Relaxed surfaces of KNa5O6 (Amm2)

Miller indices refer to the conventional cell with roughly a = 4.6 Å, b = 10.8 Å, c = 6.3 Å. A slab's termination, or an adsorbate's site, needn't be the most stable one. Unless it was free, the lattice is the bulk crystal's, which may come from another functional.

A (120) slab (6 K, 30 Na and 36 O atoms), relaxed in r2SCAN with the first 26 atoms held:
72
Lattice="7.8161 0 0 -2.8721 11.4075 0 0 0 26.1375" pbc="T T F"
Na 4.408 2.795 11.306
Na -0.936 8.499 11.306
Na -0.334 2.303 11.779
Na 2.138 8.007 11.779
O 2.134 2.505 11.952
O 4.606 8.209 11.952
Na 1.903 0.198 12.359
Na 4.375 5.902 12.359
O 6.009 4.028 12.482
O 0.665 9.732 12.482
O 7.546 0.16 13.011
O 2.202 5.863 13.011
K 4.964 0.392 13.069
O 3.03 2.117 13.126
K -0.38 6.096 13.069
O 5.502 7.821 13.126
O -0.912 3.64 13.655
O 1.56 9.344 13.655
Na 1.572 3.729 13.779
Na 4.044 9.433 13.779
O 3.098 5.475 14.185
O -2.246 11.179 14.185
Na 4.638 3.536 14.358
Na -0.707 9.24 14.358
Na 7.099 1.629 14.832
Na 1.755 7.333 14.832
Na 3.358 10.558 8.299
O 1.777 9.091 8.427
Na 5.212 3.517 8.477
O -0.298 3.586 8.534
Na -0.493 9.244 8.494
Na 1.546 6.829 8.77
O -2.14 10.852 8.909
O 3.44 4.882 8.987
Na 7.284 1.474 9.067
K 2.32 1.897 9.086
O 5.046 1.137 9.178
K 4.635 7.187 9.275
O -0.593 7.148 9.526
O 2.694 8.9 9.642
O 0.335 3.29 9.891
O -1.191 10.704 10.105
O 4.366 4.792 10.203
Na -1.025 5.003 10.221
Na 1.25 10.593 10.238
O 5.676 0.871 10.555
O 0.371 6.744 10.647
Na 1.998 4.64 10.825
Na 4.456 10.338 10.94
Na 2.285 1.112 15.232
Na 4.707 6.879 15.183
O -0.641 7.11 15.488
O 4.878 1.395 15.57
Na -0.631 4.745 15.752
Na 1.969 10.536 15.755
O 3.263 8.67 15.901
O 1.022 2.917 15.999
O 5.025 4.814 16.368
O -0.173 10.366 16.4
O 0.363 6.608 16.518
O 5.528 1.03 16.918
K 2.441 5.2 16.959
K 5.144 10.096 17.023
Na 4.282 2.915 17.138
O 3.694 7.84 17.105
O 1.853 2.453 17.203
Na 1.362 8.43 17.414
Na 6.049 6.68 17.49
O 5.841 4.404 17.605
Na -0.494 2.584 17.654
Na 3.238 0.554 17.833
O -0.258 9.903 17.86

A (120) slab (6 K, 30 Na and 36 O atoms), relaxed in r2SCAN:
72
Lattice="6.2164 0 0 0 14.3431 0 0 0 26.1375" pbc="T T F"
Na 1.278 13.219 8.313
Na 0.966 3.193 8.524
O 0.187 5.316 8.486
Na 4.176 10.349 8.536
O 3.213 12.399 8.539
O 0.222 0.897 8.878
Na 2.329 5.932 8.862
O 3.368 8.31 9.024
Na 5.086 13.256 9.145
K 3.808 1.46 9.183
K 0.768 8.553 9.179
O 0.045 11.334 9.27
O 3.012 3.808 9.537
O 0.166 6.146 9.764
O 2.994 13.31 9.76
O 0.035 1.8 10.099
Na 5.196 4.3 10.124
O 3.185 9.206 10.251
Na 2.15 11.276 10.348
O 6.203 12.063 10.622
O 3.065 4.824 10.674
Na 4.399 7.149 10.735
Na 1.169 14.296 10.97
Na 1.891 2.898 11.324
Na 5.041 10.104 11.371
Na 1.185 5.933 11.761
O 3.068 0.953 11.911
O 0.027 8.199 11.875
Na 4.196 13.156 11.885
Na 5.241 1.669 12.285
O 0.115 3.843 12.435
Na 2.212 8.782 12.377
O 3.286 11.13 12.547
O 3.135 6.835 13.046
O 6.169 14.064 13.031
O 3.061 1.906 13.107
K 3.914 4.392 13.05
O 0.027 9.134 13.092
K 0.805 11.578 13.087
O 0.178 4.84 13.591
O 3.223 12.127 13.703
Na 5.321 7.188 13.76
Na 2.133 14.301 13.852
O 6.176 0.674 14.227
Na 1.088 2.814 14.253
O 3.135 7.771 14.262
Na 4.293 10.037 14.376
Na 1.933 5.866 14.766
Na 4.999 13.072 14.813
Na 4.277 1.673 15.167
Na 1.29 8.82 15.402
O 3.095 3.907 15.516
O 6.173 11.145 15.464
Na 5.258 4.693 15.789
O 0.077 6.764 15.887
Na 2.088 11.67 16.014
O 3.143 14.17 16.038
O 6.102 2.66 16.378
O 3.274 9.824 16.373
O 6.12 12.162 16.6
O 3.153 4.636 16.867
K 0.7 0.167 16.954
Na 1.978 2.713 16.993
K 3.876 7.417 16.958
O 0.26 7.66 17.113
O 3.331 0.729 17.26
Na 5.438 10.038 17.275
O 0.105 3.571 17.598
Na 1.068 5.62 17.601
Na 4.074 12.777 17.614
O 3.295 10.654 17.652
Na 4.387 2.751 17.824

A (120) slab (3 K, 15 Na and 18 O atoms), relaxed in r2SCAN with the first 14 atoms held:
36
Lattice="6.2164 0 0 -3.1082 7.1716 0 0 0 25.6639" pbc="T T F"
Na -1.98 7.088 10.832
Na 1.899 2.933 11.306
Na 1.128 5.949 11.779
O 3.069 0.962 11.952
Na 5.278 1.667 12.359
O 0.131 3.911 12.482
O 3.069 6.86 13.011
O 3.069 1.938 13.126
K 3.883 4.399 13.069
O 0.131 4.887 13.655
Na -0.939 7.131 13.779
O -0.039 0.665 14.185
Na 1.128 2.849 14.358
Na 1.899 5.866 14.832
Na -1.493 6.595 7.901
Na 0.989 3.13 8.414
O 0.027 5.174 8.435
O 0.237 0.963 8.849
Na 2.055 5.917 8.908
K 3.895 1.488 9.337
O 3.015 3.932 9.425
O -0.067 6.182 9.593
O 0.113 1.871 10.079
Na -1.008 4.207 10.26
O 3.032 4.899 10.612
Na 4.318 1.634 15.38
O 3.052 3.912 15.459
O -0.02 6.766 15.914
Na -1.038 4.565 15.997
O 0.124 2.656 16.36
O 2.991 4.905 16.612
K 0.717 0.224 16.995
O 3.329 0.499 17.125
Na 2.364 2.794 17.291
O 0.192 3.422 17.609
Na 0.977 5.582 17.617

A (031) slab (4 K, 20 Na and 24 O atoms), relaxed in r2SCAN with the first 18 atoms held:
48
Lattice="4.5861 0 0 0 10.8327 0 0 0 27.5086" pbc="T T F"
O 0.764 7.34 12.034
O 3.823 7.34 12.034
O 1.53 0.018 12.198
O 3.056 0.018 12.198
O 0.764 3.821 12.19
O 3.823 3.821 12.19
Na 0 1.777 13.071
Na 0 9.329 13.098
Na 0 5.582 13.401
Na 2.293 3.615 14.134
K 2.293 7.621 14.108
Na 2.293 0.186 14.441
O 0.764 1.989 15.198
O 3.823 1.989 15.198
O 1.53 5.5 15.362
O 3.056 5.5 15.362
O 0.764 9.303 15.354
O 3.823 9.303 15.354
K 2.293 7.455 7.721
Na 2.293 3.471 8.132
Na 2.293 0.096 8.352
O 0.758 1.888 8.864
O 3.828 1.888 8.864
O 0.765 9.161 8.985
O 3.821 9.161 8.985
O 1.532 5.418 9.073
O 3.054 5.418 9.073
Na 0 3.914 9.943
Na 0 7.115 9.877
Na 0 0.088 10.226
K 2.293 2.145 10.986
Na 2.293 8.93 10.975
Na 2.293 5.564 11.3
Na 0 7.256 16.234
Na 0 3.977 16.254
Na 0 0.237 16.539
K 2.293 2.287 17.28
Na 2.293 9.069 17.357
Na 2.293 5.661 17.628
O 0.772 7.468 18.362
O 3.814 7.468 18.362
O 1.532 0.167 18.533
O 3.054 0.167 18.533
O 0.764 3.934 18.502
O 3.822 3.934 18.502
Na 0 9.414 19.198
Na 0 1.894 19.251
Na 0 5.738 19.512

A (001) slab (4 K, 20 Na and 24 O atoms), relaxed in r2SCAN with the first 19 atoms held:
48
Lattice="4.5861 0 0 0 11.027 0 0 0 27.2222" pbc="T T F"
O 0.764 3.585 12.059
O 3.823 3.585 12.059
O 0.764 7.442 12.059
O 3.823 7.442 12.059
O 1.53 0 12.229
O 3.056 0 12.229
K 2.293 5.514 12.872
Na 2.293 2.016 13.226
Na 2.293 9.011 13.226
Na 0 0 13.996
Na 0 3.867 14.267
Na 0 7.16 14.267
O 0.764 1.929 15.167
O 3.823 1.929 15.167
O 0.764 9.098 15.167
O 3.823 9.098 15.167
O 1.53 5.514 15.337
O 3.056 5.514 15.337
K 2.293 0 15.98
Na 0 0 7.99
Na 0 3.909 8.291
Na 0 7.118 8.291
O 0.764 1.913 8.966
O 3.822 1.913 8.966
O 0.764 9.114 8.966
O 3.822 9.114 8.966
O 1.532 5.514 9.082
O 3.054 5.514 9.082
K 2.293 0 9.788
Na 2.293 3.463 10.081
Na 2.293 7.564 10.081
Na 0 5.514 10.929
Na 0 1.641 11.184
Na 0 9.386 11.184
Na 2.293 3.528 16.347
Na 2.293 7.5 16.347
Na 0 5.514 17.183
Na 0 1.624 17.393
Na 0 9.403 17.393
O 0.763 3.583 18.336
O 3.823 3.583 18.336
O 0.763 7.444 18.336
O 3.823 7.444 18.336
O 1.525 0 18.395
O 3.061 0 18.395
Na 2.293 1.995 19.154
Na 2.293 9.032 19.154
K 2.293 5.514 19.353

A (111) slab (6 K, 30 Na and 36 O atoms), relaxed in r2SCAN with the first 26 atoms held:
72
Lattice="7.725 0 0 -2.7226 11.6282 0 0 0 26.0591" pbc="T T F"
Na 0.977 5.21 11.28
Na 3.478 11.024 11.28
K 3.461 3.326 11.722
K -1.763 9.14 11.722
O 5.023 1.259 11.819
O -0.201 7.073 11.819
Na 6.419 3.114 12.354
Na 1.195 8.928 12.354
O 1.024 3.056 12.527
O 3.526 8.87 12.527
Na 0.675 0.761 13.031
O 5.93 0.869 12.984
O 5.023 4.917 13.043
Na 3.176 6.576 13.031
O 0.706 6.683 12.984
O -0.201 10.731 13.043
Na 3.699 0.916 13.734
O 1.93 2.666 13.691
Na -1.524 6.73 13.734
O 4.432 8.48 13.691
O 5.93 4.527 14.208
O 0.706 10.341 14.208
Na 0.675 4.585 14.31
Na 3.176 10.399 14.31
Na 3.699 4.039 14.779
Na -1.524 9.853 14.779
K 3.08 10.052 7.978
K 0.531 4.512 8.094
Na 2.175 0.574 8.322
O 2.369 2.74 8.516
O 4.812 8.326 8.47
Na 3.774 4.486 8.862
Na -1.562 9.879 9.008
O 0.711 10.107 9.028
O 6.011 4.091 9.151
O 7.665 0.242 9.269
O 3.293 2.016 9.495
O 2.163 6.057 9.53
O 5.778 7.758 9.501
Na 5.659 1.947 9.617
Na 0.445 7.778 9.648
O 1.693 9.736 10.141
Na 3.483 7.804 10.161
Na 0.943 2.183 10.257
O -0.715 3.792 10.255
O -2.013 11.542 10.56
O 3.104 5.686 10.688
Na 5.743 5.773 10.71
Na 0.508 11.588 10.884
K 6.234 2.142 15.186
O 0.139 0.116 15.406
O 2.511 5.841 15.405
K 0.964 8.022 15.405
O -1.548 7.692 15.868
Na 1.413 1.902 15.984
O 3.819 1.928 16.044
Na 3.807 7.71 15.971
Na 5.798 5.502 16.336
O 2.552 9.764 16.424
Na 0.772 11.278 16.513
O -0.049 3.819 16.557
O 3.401 5.428 16.586
O -1.69 11.303 16.582
O -0.79 7.255 17.127
Na 3.817 11.363 17.214
O 4.692 1.755 17.288
Na 1.116 5.676 17.253
Na 3.094 3.396 17.629
Na -2.039 9.074 17.603
O 3.405 9.251 17.582
O 0.831 3.422 17.749
Na 6.501 2.85 18.171

A (110) slab (5 K, 25 Na and 30 O atoms), relaxed in r2SCAN with the first 24 atoms held:
60
Lattice="6.2164 0 0 0 11.9427 0 0 0 26.2882" pbc="T T F"
O 3.069 3.835 11.347
Na 1.899 1.761 11.382
K 0.774 7.732 11.382
O 3.069 11.63 11.418
Na 5.278 0.241 12.014
O 3.239 8.025 12.087
O 6.177 10.101 12.054
Na 4.236 5.871 12.156
Na 1.128 4.503 12.725
O 3.069 0.273 12.828
O 0.131 2.349 12.795
Na 2.17 10.133 12.867
K 3.883 2.642 13.499
O 6.177 6.539 13.535
Na 5.007 8.613 13.499
O 6.177 10.687 13.464
Na 2.17 7.093 14.132
O 0.131 2.935 14.204
O 3.069 5.01 14.171
Na 1.128 0.78 14.274
Na 4.236 11.355 14.842
O 6.177 7.125 14.945
O 3.239 9.201 14.912
Na 5.278 5.043 14.984
Na 5.271 10.426 7.829
O 6.143 8.364 7.886
Na 2.092 8.716 8.233
O 0.192 0.728 8.661
O 3.232 10.464 8.674
Na 0.971 2.841 8.755
K 3.794 0.925 8.93
Na 5.198 6.82 9.207
O 0.015 8.939 9.25
O 0.035 4.835 9.339
Na 1.291 11.023 9.912
O 2.965 3.236 9.953
Na 2.15 5.351 9.982
O 0.012 1.22 10.064
Na 4.193 9.615 10.551
Na 5.17 3.306 10.669
O 3.286 7.381 10.698
O 6.199 5.335 10.772
Na 1.883 3.593 15.64
O 3.099 5.574 15.602
O 2.998 1.491 15.668
K 0.805 9.376 15.855
O 6.186 11.845 16.209
Na 4.19 7.68 16.307
O 3.303 9.864 16.265
Na 5.138 1.916 16.354
O 6.185 3.961 16.892
Na 2.16 11.831 17.009
O 2.963 2.061 17.076
Na 0.676 6.303 17.16
O 0.003 0.292 17.664
O 5.79 8.131 17.733
Na 5.104 10.23 17.84
K 3.974 4.545 18.094
Na 0.987 2.289 18.208
O 0.351 4.38 18.282
